Relaxed structures from a DFT study of an adlayer of CH3O on Mo(110)

They can include metastable forms and reference structures, such as a clean host or a free molecule. Learned potentials proposed many of the starting structures, and made any amorphous part.

A slab (C15H45Mo64O15), relaxed in rev-vdW-DF2 with the first 32 atoms held:
139
Lattice="10.9074 0 0 -3.6358 10.2836 0 0 0 25" pbc="T T F"
Mo 0 0 6
Mo 2.727 0 6
Mo 5.454 0 6
Mo 8.181 0 6
Mo -0.909 2.571 6
Mo 1.818 2.571 6
Mo 4.545 2.571 6
Mo 7.272 2.571 6
Mo -1.818 5.142 6
Mo 0.909 5.142 6
Mo 3.636 5.142 6
Mo 6.363 5.142 6
Mo -2.727 7.713 6
Mo 0 7.713 6
Mo 2.727 7.713 6
Mo 5.454 7.713 6
Mo 0.909 1.285 8.226
Mo 3.636 1.285 8.226
Mo 6.363 1.285 8.226
Mo 9.089 1.285 8.226
Mo 0 3.856 8.226
Mo 2.727 3.856 8.226
Mo 5.454 3.856 8.226
Mo 8.181 3.856 8.226
Mo -0.909 6.427 8.226
Mo 1.818 6.427 8.226
Mo 4.545 6.427 8.226
Mo 7.272 6.427 8.226
Mo -1.818 8.998 8.226
Mo 0.909 8.998 8.226
Mo 3.636 8.998 8.226
Mo 6.363 8.998 8.226
Mo 2.757 0.03 10.422
Mo 5.459 0.009 10.407
Mo 1.812 2.563 10.433
Mo 7.303 2.553 10.449
Mo 0.897 5.174 10.425
Mo 4.548 10.281 10.443
Mo 4.549 2.545 10.461
Mo 9.98 2.572 10.461
Mo 6.378 5.123 10.476
Mo 3.61 5.171 10.475
Mo 9.067 5.155 10.5
Mo 0.013 7.719 10.488
Mo 2.709 7.729 10.523
Mo 5.471 7.678 10.479
Mo 8.182 7.697 10.487
Mo 7.274 10.27 10.472
Mo 2.679 3.855 12.489
Mo 6.31 1.241 12.611
Mo 5.395 3.69 12.557
Mo -0.074 3.858 12.621
Mo -0.837 6.481 12.635
Mo 3.672 8.948 12.605
Mo -1.673 9.141 12.555
Mo 6.406 9.099 12.634
Mo 0.902 9.26 12.624
Mo 9.177 1.223 12.668
Mo 1.077 1.308 12.656
Mo 4.603 6.465 12.674
Mo 8.156 3.865 12.758
Mo 7.1 6.334 12.823
Mo 1.609 6.388 12.852
Mo 3.488 1.487 13.778
O 7.877 8.102 13.815
O 6.684 2.853 14.035
O 3.151 7.272 14.044
O 2.527 9.912 14.048
O 9.476 2.881 14.053
O 3.973 3.511 14.056
O 1.443 4.486 14.067
O 9.81 0.003 14.345
O 7.815 5.159 14.348
O -0.341 9.748 14.261
O 5.745 6.794 14.536
O 0.12 6.671 14.649
O 1.51 1.39 14.731
H 5.184 4.759 15.045
H 3.499 5.245 14.988
H 7.484 0.723 15.143
C 4.169 4.41 15.146
H -1.242 5.015 15.141
H -1.615 7.863 15.229
C -2.605 8.303 15.16
C 6.557 0.188 15.322
H -2.556 9.374 15.329
C 9.615 2.494 15.43
C 1.51 4.074 15.442
H 0.58 8.358 15.376
H 4.975 8.978 15.361
H -0.448 1.832 15.453
C 6.54 3.016 15.473
H 2.186 3.229 15.535
C 8.653 5.245 15.469
C 3.026 7.444 15.451
H 5.782 0.877 15.635
H 2.194 8.112 15.644
C 0.132 9.318 15.556
C 5.693 9.768 15.584
H 5.536 2.695 15.718
H 6.668 4.062 15.72
O 3.991 1.672 15.753
H 8.735 1.97 15.799
H 0.521 3.766 15.768
H 8.626 6.238 15.901
C 5.815 6.553 15.935
H 7.625 7.834 15.868
H 3.929 7.874 15.875
H 2.837 6.49 15.954
H 0.838 10.031 15.951
C 1.303 1.086 16.102
H 7.226 2.402 16.067
H -1.126 3.344 16.09
H 4.012 3.933 16.116
H 1.851 4.895 16.075
C 0.103 6.506 16.072
H 6.52 9.323 16.143
H 3.08 9.726 16.1
H 6.642 5.892 16.214
H 8.862 0.229 16.255
H 0.369 0.543 16.273
H 8.337 4.54 16.251
H -0.694 9.218 16.265
H -0.091 5.487 16.415
H 4.907 6.103 16.356
H 2.122 0.489 16.498
H 1.05 6.813 16.529
H -0.667 7.134 16.547
H 5.939 7.499 16.485
H 1.252 2 16.72
C 3.994 1.738 17.152
H 5.011 2 17.514
H 3.281 2.49 17.548
H 3.739 0.773 17.638
O 7.754 1.219 17.555
H 9.682 1.515 18.318
C 8.602 1.821 18.443
H 8.613 2.947 18.37
H 8.36 1.602 19.511

A slab (C15H45Mo64O15), relaxed in rev-vdW-DF2 with the first 32 atoms held:
139
Lattice="10.9074 0 0 -3.6358 10.2836 0 0 0 25" pbc="T T F"
Mo 0 0 6
Mo 2.727 0 6
Mo 5.454 0 6
Mo 8.181 0 6
Mo -0.909 2.571 6
Mo 1.818 2.571 6
Mo 4.545 2.571 6
Mo 7.272 2.571 6
Mo -1.818 5.142 6
Mo 0.909 5.142 6
Mo 3.636 5.142 6
Mo 6.363 5.142 6
Mo -2.727 7.713 6
Mo 0 7.713 6
Mo 2.727 7.713 6
Mo 5.454 7.713 6
Mo 0.909 1.285 8.226
Mo 3.636 1.285 8.226
Mo 6.363 1.285 8.226
Mo 9.089 1.285 8.226
Mo 0 3.856 8.226
Mo 2.727 3.856 8.226
Mo 5.454 3.856 8.226
Mo 8.181 3.856 8.226
Mo -0.909 6.427 8.226
Mo 1.818 6.427 8.226
Mo 4.545 6.427 8.226
Mo 7.272 6.427 8.226
Mo -1.818 8.998 8.226
Mo 0.909 8.998 8.226
Mo 3.636 8.998 8.226
Mo 6.363 8.998 8.226
Mo 2.745 0.027 10.438
Mo 5.479 0.033 10.389
Mo 6.34 5.139 10.414
Mo 5.461 7.71 10.437
Mo 8.175 0.047 10.503
Mo 10.904 0.005 10.451
Mo 4.536 2.537 10.502
Mo 1.848 2.563 10.469
Mo 7.274 2.57 10.489
Mo 9.97 2.555 10.467
Mo 0.894 5.147 10.451
Mo 9.082 5.137 10.481
Mo 3.642 5.153 10.464
Mo -2.689 7.701 10.472
Mo 0 7.7 10.475
Mo 2.731 7.705 10.451
Mo 0.884 1.215 12.526
Mo 7.167 6.386 12.549
Mo 6.324 8.994 12.527
Mo 0.923 9.289 12.545
Mo -0.04 3.829 12.633
Mo 2.69 3.839 12.599
Mo 5.428 3.839 12.606
Mo 8.165 3.88 12.578
Mo 1.836 6.394 12.617
Mo 3.694 8.983 12.57
Mo -1.724 9.09 12.646
Mo 6.418 1.344 12.742
Mo -0.857 6.252 12.91
Mo 4.494 6.48 12.853
Mo 3.503 1.2 13.306
Mo 9.117 1.287 13.534
O -0.309 8.122 13.813
O 7.651 8.1 13.879
O 2.361 9.667 14.035
O 4.032 3.176 14.068
O 9.449 3.231 14.076
O 6.88 4.764 14.068
O 5.072 9.643 14.082
O 1.317 3.827 14.202
O 1.783 0.241 14.253
O 1.828 6.447 14.542
O 7.259 1.81 14.611
O 4.5 6.426 14.912
H 0.463 2.206 15.118
H 2.236 2.253 15.142
O -0.914 6.008 15.057
H 8.31 6.644 15.077
C 7.568 7.43 15.14
C 1.334 2.86 15.216
H 6.565 7.029 15.235
C -0.209 8.371 15.21
H 2.414 8.032 15.252
H 5.04 8.127 15.323
H 0.037 9.427 15.307
O 4.043 0.962 15.391
C 4.217 3.531 15.438
H 4.333 4.603 15.415
C 2.472 9.113 15.358
C 5.381 9.137 15.382
O 9.84 1.132 15.477
C 9.305 3.547 15.463
H 8.953 4.548 15.457
C 6.8 4.728 15.495
C 1.381 0.06 15.613
H 0.562 7.736 15.616
H 6.438 9.191 15.554
H -3.262 9.968 15.589
H -1.154 8.131 15.675
H 5.095 3.02 15.818
H 6.843 3.702 15.82
H 5.872 5.175 15.795
C 1.778 5.796 15.769
H 3.412 9.393 15.782
H 5.858 1.102 15.895
C 6.878 1.472 15.931
H 8.611 2.873 15.934
H 2.631 5.134 15.894
H 0.874 5.204 15.852
H -0.635 3.504 15.95
H 7.596 5.283 15.981
H 7.799 8.086 15.989
H 1.692 9.508 16.003
H 3.368 3.255 16.056
H 1.358 0.997 16.154
H 1.326 3.344 16.213
H -1.592 9.688 16.157
H 4.911 9.692 16.189
C 4.458 6.593 16.317
H 7.549 0.736 16.371
C -1.002 6.067 16.461
H 6.922 2.338 16.62
H 1.792 6.538 16.594
H 3.7 7.327 16.624
H 5.427 6.935 16.734
C 3.835 0.982 16.765
H 4.218 5.654 16.847
H -2.006 6.381 16.817
C 9.919 1.202 16.857
H -0.298 6.774 16.925
H -0.806 5.097 16.951
H 2.949 1.562 17.095
H -0.156 1.858 17.194
H 0.072 10.245 17.197
H 10.119 0.203 17.309
H 4.697 1.432 17.307
H 9.014 1.595 17.362

A slab (C16H48Mo64O16), relaxed in rev-vdW-DF2 with the first 32 atoms held:
144
Lattice="10.9074 0 0 -3.6358 10.2836 0 0 0 25" pbc="T T F"
Mo 0 0 6
Mo 2.727 0 6
Mo 5.454 0 6
Mo 8.181 0 6
Mo -0.909 2.571 6
Mo 1.818 2.571 6
Mo 4.545 2.571 6
Mo 7.272 2.571 6
Mo -1.818 5.142 6
Mo 0.909 5.142 6
Mo 3.636 5.142 6
Mo 6.363 5.142 6
Mo -2.727 7.713 6
Mo 0 7.713 6
Mo 2.727 7.713 6
Mo 5.454 7.713 6
Mo 0.909 1.285 8.226
Mo 3.636 1.285 8.226
Mo 6.363 1.285 8.226
Mo 9.089 1.285 8.226
Mo 0 3.856 8.226
Mo 2.727 3.856 8.226
Mo 5.454 3.856 8.226
Mo 8.181 3.856 8.226
Mo -0.909 6.427 8.226
Mo 1.818 6.427 8.226
Mo 4.545 6.427 8.226
Mo 7.272 6.427 8.226
Mo -1.818 8.998 8.226
Mo 0.909 8.998 8.226
Mo 3.636 8.998 8.226
Mo 6.363 8.998 8.226
Mo 2.723 0.043 10.366
Mo 3.599 5.148 10.423
Mo 6.376 5.128 10.431
Mo 9.097 5.116 10.408
Mo -0.025 7.69 10.404
Mo 2.718 7.726 10.412
Mo 8.171 7.673 10.446
Mo 7.27 10.262 10.402
Mo 8.156 0.012 10.482
Mo -0.882 2.546 10.514
Mo 7.287 2.549 10.544
Mo 1.83 2.596 10.54
Mo 4.548 2.594 10.537
Mo 0.92 5.145 10.457
Mo 5.454 7.703 10.462
Mo 1.83 10.265 10.555
Mo 4.552 6.46 12.524
Mo 1.741 6.683 12.533
Mo -0.976 9.106 12.546
Mo 0.887 1.078 12.577
Mo 5.379 3.934 12.611
Mo 8.276 3.968 12.624
Mo 6.505 9.073 12.588
Mo 3.728 1.193 12.728
Mo -0.91 6.239 12.679
Mo 7.274 6.344 12.68
Mo 3.512 9.149 12.657
Mo 9.174 1.05 12.765
Mo 0.1 4.065 12.777
Mo 6.298 1.203 12.903
Mo 2.758 4.06 12.878
O -2.653 8.169 13.45
O 2.272 2.15 13.78
O 6.832 3.086 13.846
O 9.582 2.9 13.877
O 3.235 7.284 13.863
O 5.869 7.359 13.911
O 0.337 7.406 14.035
Mo 0.965 9.426 14.147
O 7.763 0.486 14.241
O 8.462 5.624 14.397
O 10.671 0.417 14.469
O 4.204 3.878 14.454
O 1.195 4.297 14.709
O 5.044 1.065 14.751
C -2.425 8.355 14.846
H 2.684 5.676 14.946
H 4.424 6.019 14.937
C 3.432 6.459 15.022
H -2.155 9.39 14.979
H -1.578 7.758 15.122
C 5.513 8.071 15.125
H 4.469 8.386 15.064
H 6.095 8.978 15.106
C 2.244 1.896 15.181
C 6.746 3.537 15.189
H 6.501 4.594 15.183
H 2.561 0.863 15.35
C 9.726 2.977 15.284
H -0.293 5.904 15.256
C 0.286 6.815 15.354
H 7.625 8.064 15.442
H 1.234 2.047 15.52
H -0.169 2.7 15.528
H -1.349 4.001 15.597
C 7.762 0.451 15.676
H 2.898 2.594 15.676
H 5.96 2.994 15.664
H 7.675 3.37 15.713
H 1.297 6.635 15.677
O -0.313 9.565 15.746
H 9.043 2.292 15.779
C 8.224 5.807 15.826
O 2.189 8.686 15.823
C -0.068 0.32 15.915
C 4.221 4.153 15.877
H 8.737 0.154 16.04
H 7.203 6.158 16.049
H 3.386 7 15.956
H 5.655 7.425 16.041
H 3.384 9.991 15.968
H 7.506 1.429 16.084
C 1.104 4.377 16.132
H -0.161 7.511 16.058
H 0.983 0.282 16.189
C 5.019 1.123 16.219
H 3.259 4.516 16.211
H 4.962 4.892 16.21
H -1.965 6.494 16.274
H 6.769 9.692 16.342
H 8.333 4.871 16.383
H 10.393 1.155 16.46
H 4.412 3.248 16.453
H 0.099 4.639 16.489
H 5.254 0.141 16.603
H 4.03 1.407 16.564
H 5.753 1.821 16.62
H 1.377 3.446 16.649
H 1.753 5.157 16.552
C -0.638 9.386 17.09
C 2.388 8.393 17.175
H -1.585 8.811 17.2
O 5.633 6.36 17.402
H 3.449 8.128 17.387
H 1.782 7.528 17.531
H 2.827 0.077 17.599
H 0.127 8.854 17.675
H 2.152 9.236 17.863
H 6.646 8.085 18.03
C 6.394 7.022 18.331
H 7.388 6.541 18.535
H 5.897 7.119 19.325

A slab (C16H48Mo64O16), relaxed in rev-vdW-DF2 with the first 32 atoms held:
144
Lattice="10.9074 0 0 -3.6358 10.2836 0 0 0 25" pbc="T T F"
Mo 0 0 6
Mo 2.727 0 6
Mo 5.454 0 6
Mo 8.181 0 6
Mo -0.909 2.571 6
Mo 1.818 2.571 6
Mo 4.545 2.571 6
Mo 7.272 2.571 6
Mo -1.818 5.142 6
Mo 0.909 5.142 6
Mo 3.636 5.142 6
Mo 6.363 5.142 6
Mo -2.727 7.713 6
Mo 0 7.713 6
Mo 2.727 7.713 6
Mo 5.454 7.713 6
Mo 0.909 1.285 8.226
Mo 3.636 1.285 8.226
Mo 6.363 1.285 8.226
Mo 9.089 1.285 8.226
Mo 0 3.856 8.226
Mo 2.727 3.856 8.226
Mo 5.454 3.856 8.226
Mo 8.181 3.856 8.226
Mo -0.909 6.427 8.226
Mo 1.818 6.427 8.226
Mo 4.545 6.427 8.226
Mo 7.272 6.427 8.226
Mo -1.818 8.998 8.226
Mo 0.909 8.998 8.226
Mo 3.636 8.998 8.226
Mo 6.363 8.998 8.226
Mo 5.395 0.005 10.44
Mo 0.942 5.136 10.418
Mo 3.678 5.133 10.419
Mo 9.076 5.142 10.408
Mo 6.398 5.163 10.439
Mo 2.719 7.726 10.43
Mo 5.481 7.691 10.431
Mo 8.185 0.028 10.468
Mo 7.296 2.547 10.542
Mo -0.887 2.55 10.531
Mo 1.845 2.565 10.466
Mo 4.568 2.567 10.493
Mo -2.721 7.71 10.485
Mo -0.037 7.733 10.5
Mo -0.911 10.256 10.45
Mo 7.274 10.272 10.485
Mo 3.569 9.068 12.439
Mo 3.593 1.235 12.456
Mo -0.947 6.376 12.507
Mo 1.793 6.452 12.452
Mo 6.347 8.858 12.53
Mo 0.079 3.83 12.552
Mo 8.24 3.948 12.585
Mo 0.877 1.047 12.743
Mo 5.514 3.942 12.682
Mo 2.873 4.012 12.718
Mo 4.715 6.355 12.684
Mo 6.427 1.099 12.812
Mo -1.763 9.062 12.87
Mo 9.072 1.244 12.993
Mo 0.916 9.059 13.569
Mo 7.26 6.162 13.828
O 4.798 8.163 13.82
O 1.487 2.833 13.854
O 0.479 7.063 13.921
O 9.574 3.155 13.963
O 3.078 5.813 13.962
O 4.781 0.773 14.127
O 7.615 8.175 14.072
O 6.922 4.18 14.196
O 4.222 3.493 14.29
O 10.501 0.783 14.574
O 7.607 1.279 14.598
O -0.779 9.201 14.814
H 5.29 9.697 15.026
H 1.662 1.193 15.097
C 1.883 2.262 15.126
H 2.544 7.402 15.097
C 4.609 8.854 15.056
H 3.567 9.187 15.078
H 2.95 2.351 15.152
C -0.957 3.718 15.235
H -1.275 4.75 15.194
C 0.24 6.54 15.249
H 0.646 5.534 15.318
C 2.984 6.432 15.272
H 0.108 3.635 15.414
H -0.841 6.557 15.359
C 7.577 8.574 15.448
C 4.676 1.081 15.523
O 5.882 6.408 15.488
O 1.834 8.942 15.502
H -2.857 9.528 15.479
H 4.948 2.108 15.639
H 6.259 2.869 15.566
C 6.864 3.754 15.555
C 4.049 4.045 15.614
O 8.405 5.983 15.556
H 3.999 6.543 15.62
H 4.642 4.947 15.685
H 2.992 4.222 15.821
H 6.56 8.628 15.792
H 3.662 0.928 15.871
H 7.857 3.543 15.912
H 4.811 8.203 15.901
C 10.536 0.893 16.006
C 7.639 1.151 16.019
H 1.443 2.81 15.984
H 2.383 5.829 15.962
H 0.716 7.167 15.985
H 8.114 7.832 16.015
H 5.341 0.428 16.059
H 9.435 3.234 16.064
H 6.419 4.545 16.136
C -0.823 9.184 16.245
H 7.782 0.124 16.367
H 0.609 0.641 16.419
H 8.444 1.754 16.438
H -0.562 1.895 16.377
H 4.381 3.351 16.401
H 9.833 0.193 16.469
H 6.721 1.496 16.492
H -1.12 8.211 16.648
H 0.155 9.418 16.637
H -1.511 9.946 16.643
C 8.678 5.798 16.928
C 5.848 6.53 16.889
C 2.097 8.688 16.856
H 3.146 8.373 17.012
O 1.178 4.415 17.072
H -1.157 5.55 17.078
H 4.805 6.709 17.232
H 6.455 7.363 17.288
H 1.475 7.893 17.314
H 8.103 4.974 17.386
H 6.163 5.625 17.443
H 8.466 6.703 17.529
H 1.954 9.595 17.488
H 2.394 3.078 18.136
C 1.946 4.115 18.17
H 2.827 4.803 18.306
H 1.383 4.157 19.133

A slab (C16H48Mo64O16), relaxed in rev-vdW-DF2 with the first 32 atoms held:
144
Lattice="10.9074 0 0 -3.6358 10.2836 0 0 0 25" pbc="T T F"
Mo 0 0 6
Mo 2.727 0 6
Mo 5.454 0 6
Mo 8.181 0 6
Mo -0.909 2.571 6
Mo 1.818 2.571 6
Mo 4.545 2.571 6
Mo 7.272 2.571 6
Mo -1.818 5.142 6
Mo 0.909 5.142 6
Mo 3.636 5.142 6
Mo 6.363 5.142 6
Mo -2.727 7.713 6
Mo 0 7.713 6
Mo 2.727 7.713 6
Mo 5.454 7.713 6
Mo 0.909 1.285 8.226
Mo 3.636 1.285 8.226
Mo 6.363 1.285 8.226
Mo 9.089 1.285 8.226
Mo 0 3.856 8.226
Mo 2.727 3.856 8.226
Mo 5.454 3.856 8.226
Mo 8.181 3.856 8.226
Mo -0.909 6.427 8.226
Mo 1.818 6.427 8.226
Mo 4.545 6.427 8.226
Mo 7.272 6.427 8.226
Mo -1.818 8.998 8.226
Mo 0.909 8.998 8.226
Mo 3.636 8.998 8.226
Mo 6.363 8.998 8.226
Mo 2.723 0.043 10.366
Mo 3.599 5.149 10.423
Mo 6.377 5.128 10.431
Mo 9.097 5.116 10.408
Mo -0.025 7.691 10.404
Mo 2.718 7.726 10.412
Mo 8.171 7.673 10.446
Mo 7.27 10.263 10.402
Mo 8.156 0.012 10.482
Mo -0.882 2.547 10.514
Mo 7.287 2.549 10.544
Mo 1.83 2.596 10.541
Mo 4.548 2.594 10.537
Mo 0.92 5.145 10.457
Mo 5.454 7.703 10.461
Mo 1.83 10.265 10.556
Mo 4.552 6.46 12.524
Mo 1.741 6.683 12.533
Mo -0.977 9.107 12.546
Mo 0.887 1.078 12.578
Mo 5.379 3.934 12.611
Mo 8.275 3.969 12.624
Mo 6.504 9.074 12.587
Mo 3.727 1.194 12.728
Mo -0.91 6.239 12.68
Mo 7.274 6.344 12.681
Mo 3.513 9.149 12.657
Mo 9.174 1.051 12.765
Mo 0.099 4.066 12.776
Mo 6.298 1.203 12.903
Mo 2.758 4.061 12.879
O -2.655 8.171 13.449
O 2.272 2.15 13.781
O 6.831 3.087 13.846
O 9.582 2.902 13.878
O 3.235 7.285 13.863
O 5.869 7.36 13.911
O 0.338 7.406 14.035
Mo 0.965 9.427 14.146
O 7.763 0.488 14.242
O 8.463 5.628 14.398
O 10.671 0.421 14.47
O 4.205 3.88 14.455
O 5.043 1.066 14.749
O 1.197 4.299 14.709
C -2.423 8.359 14.844
H 2.685 5.678 14.947
H 4.425 6.021 14.937
C 3.434 6.461 15.022
H -2.152 9.394 14.975
H -1.576 7.761 15.12
C 5.514 8.074 15.124
H 4.47 8.39 15.063
H 6.096 8.982 15.103
C 2.245 1.898 15.182
C 6.749 3.541 15.189
H 6.502 4.599 15.18
C 9.729 2.982 15.285
H -0.291 5.905 15.257
H 2.563 0.864 15.352
C 0.287 6.817 15.355
H 7.627 8.07 15.442
H 1.236 2.048 15.523
H -0.166 2.705 15.527
H -1.346 4.006 15.596
C 7.764 0.456 15.676
H 2.9 2.596 15.676
H 5.965 3 15.669
H 7.681 3.378 15.709
H 1.298 6.638 15.678
O -0.312 9.566 15.746
H 9.047 2.299 15.784
C 8.224 5.812 15.827
O 2.192 8.689 15.821
C -0.067 0.323 15.916
C 4.223 4.156 15.878
H 8.739 0.16 16.04
H 7.202 6.162 16.049
H 3.388 7.003 15.955
H 5.655 7.43 16.041
H 3.387 9.996 15.971
H 7.508 1.435 16.082
C 1.108 4.38 16.132
H -0.161 7.513 16.058
H 0.985 0.278 16.189
C 5.021 1.125 16.218
H 3.262 4.519 16.213
H 4.965 4.895 16.209
H -1.966 6.501 16.274
H 6.765 9.697 16.342
H 8.335 4.877 16.385
H 10.399 1.16 16.46
H 4.415 3.25 16.454
H 0.103 4.64 16.49
H 5.255 0.143 16.601
H 4.031 1.41 16.563
H 5.754 1.823 16.616
H 1.383 3.449 16.65
H 1.756 5.16 16.552
C -0.635 9.387 17.091
C 2.392 8.396 17.173
H -1.582 8.812 17.201
O 5.627 6.369 17.405
H 3.453 8.132 17.384
H 1.786 7.532 17.529
H 2.83 0.078 17.6
H 0.13 8.855 17.676
H 2.156 9.24 17.861
H 6.658 8.084 18.03
C 6.397 7.024 18.332
H 7.387 6.533 18.533
H 5.904 7.125 19.327

A slab (C16H48Mo64O16), relaxed in rev-vdW-DF2 with the first 32 atoms held:
144
Lattice="10.9074 0 0 -3.6358 10.2836 0 0 0 25" pbc="T T F"
Mo 0 0 6
Mo 2.727 0 6
Mo 5.454 0 6
Mo 8.181 0 6
Mo -0.909 2.571 6
Mo 1.818 2.571 6
Mo 4.545 2.571 6
Mo 7.272 2.571 6
Mo -1.818 5.142 6
Mo 0.909 5.142 6
Mo 3.636 5.142 6
Mo 6.363 5.142 6
Mo -2.727 7.713 6
Mo 0 7.713 6
Mo 2.727 7.713 6
Mo 5.454 7.713 6
Mo 0.909 1.285 8.226
Mo 3.636 1.285 8.226
Mo 6.363 1.285 8.226
Mo 9.089 1.285 8.226
Mo 0 3.856 8.226
Mo 2.727 3.856 8.226
Mo 5.454 3.856 8.226
Mo 8.181 3.856 8.226
Mo -0.909 6.427 8.226
Mo 1.818 6.427 8.226
Mo 4.545 6.427 8.226
Mo 7.272 6.427 8.226
Mo -1.818 8.998 8.226
Mo 0.909 8.998 8.226
Mo 3.636 8.998 8.226
Mo 6.363 8.998 8.226
Mo 2.73 0.065 10.353
Mo 3.601 5.149 10.442
Mo -0.015 7.712 10.392
Mo 2.728 7.709 10.426
Mo 4.529 10.238 10.448
Mo -3.619 10.277 10.359
Mo -0.87 2.545 10.513
Mo 7.299 2.52 10.511
Mo 1.788 2.598 10.529
Mo 4.55 2.579 10.461
Mo 6.351 5.139 10.467
Mo 9.091 5.127 10.453
Mo 0.881 5.15 10.53
Mo 5.474 7.682 10.52
Mo 8.179 7.68 10.457
Mo 1.848 10.218 10.557
Mo 5.459 3.841 12.499
Mo -0.974 9.078 12.497
Mo 9.102 0.967 12.559
Mo 3.768 1.283 12.57
Mo 8.231 3.885 12.601
Mo 1.738 6.732 12.551
Mo 6.926 9.084 12.582
Mo 0.914 1.014 12.659
Mo -1.078 6.349 12.721
Mo 4.34 6.308 12.688
Mo 2.611 4.005 12.817
Mo 7.151 6.214 12.838
Mo 3.669 8.968 12.812
Mo 6.336 1.166 12.875
Mo 0.065 4.117 12.926
O -2.452 7.87 13.598
O 9.658 2.656 13.746
O 5.418 8.056 13.688
O 2.368 2.073 13.822
O 6.804 2.987 13.893
O 0.395 7.445 13.989
Mo 1.02 9.46 13.962
O 4.239 4.592 14.052
O 3.123 7.21 14.136
O 7.798 0.325 14.228
O -1.235 5.12 14.542
O 0.446 0.09 14.611
O 1.426 4.215 14.728
O 5.145 1.03 14.801
H 0.239 2.236 15.041
O 6.901 6.054 14.958
C -2.199 7.995 15.009
H 5.981 9.469 14.99
C 10.072 2.343 15.08
H 7.608 4.329 15.145
C 5.549 8.481 15.051
C 2.544 1.764 15.2
C 7.312 3.288 15.192
H 0.97 5.933 15.173
H -1.45 8.767 15.16
H 2.819 0.716 15.292
H 4.811 3.11 15.3
H -1.83 7.038 15.312
C 0.685 6.962 15.327
H 9.623 1.405 15.381
H 8.135 2.632 15.399
C 4.647 4.18 15.352
H 4.493 6.479 15.495
C 3.438 6.743 15.474
H 7.801 8.217 15.536
H 3.322 2.403 15.579
H 5.566 4.699 15.56
H 2.846 5.854 15.644
H 6.212 7.811 15.563
H 4.604 8.498 15.572
C 7.682 0.303 15.677
H 1.641 1.955 15.757
H -1.09 3.122 15.782
H 1.47 7.563 15.778
O 0.159 9.384 15.758
H -0.188 7.066 15.95
C 0.498 0.063 16.028
H 7.273 1.234 16.026
H 6.574 3.158 15.976
C -1.316 5.122 15.967
H 3.418 9.757 16.009
C 1.522 4.118 16.146
H 3.92 4.436 16.122
H 8.652 0.17 16.162
H 3.219 7.531 16.235
C 5.135 1.107 16.266
H 8.884 4.377 16.343
H -0.361 4.935 16.439
H -1.679 6.056 16.401
C 6.81 6.091 16.365
H -2.153 10.057 16.411
H 0.254 1.027 16.506
H 2.478 3.723 16.492
H 7.042 9.636 16.458
H 4.118 1.198 16.642
H 5.673 1.998 16.604
H 0.758 3.451 16.576
H 1.413 5.096 16.648
H 5.583 0.236 16.748
H 5.798 6.345 16.734
H 7.062 5.123 16.838
H 7.49 6.836 16.824
C 0.04 9.089 17.128
H -0.728 8.305 17.302
H 1.023 8.769 17.537
O 2.992 8.666 17.6
H -0.294 9.982 17.693
H 3.438 6.71 18.213
C 3.107 7.725 18.593
H 2.149 7.524 19.142
H 3.853 7.995 19.378
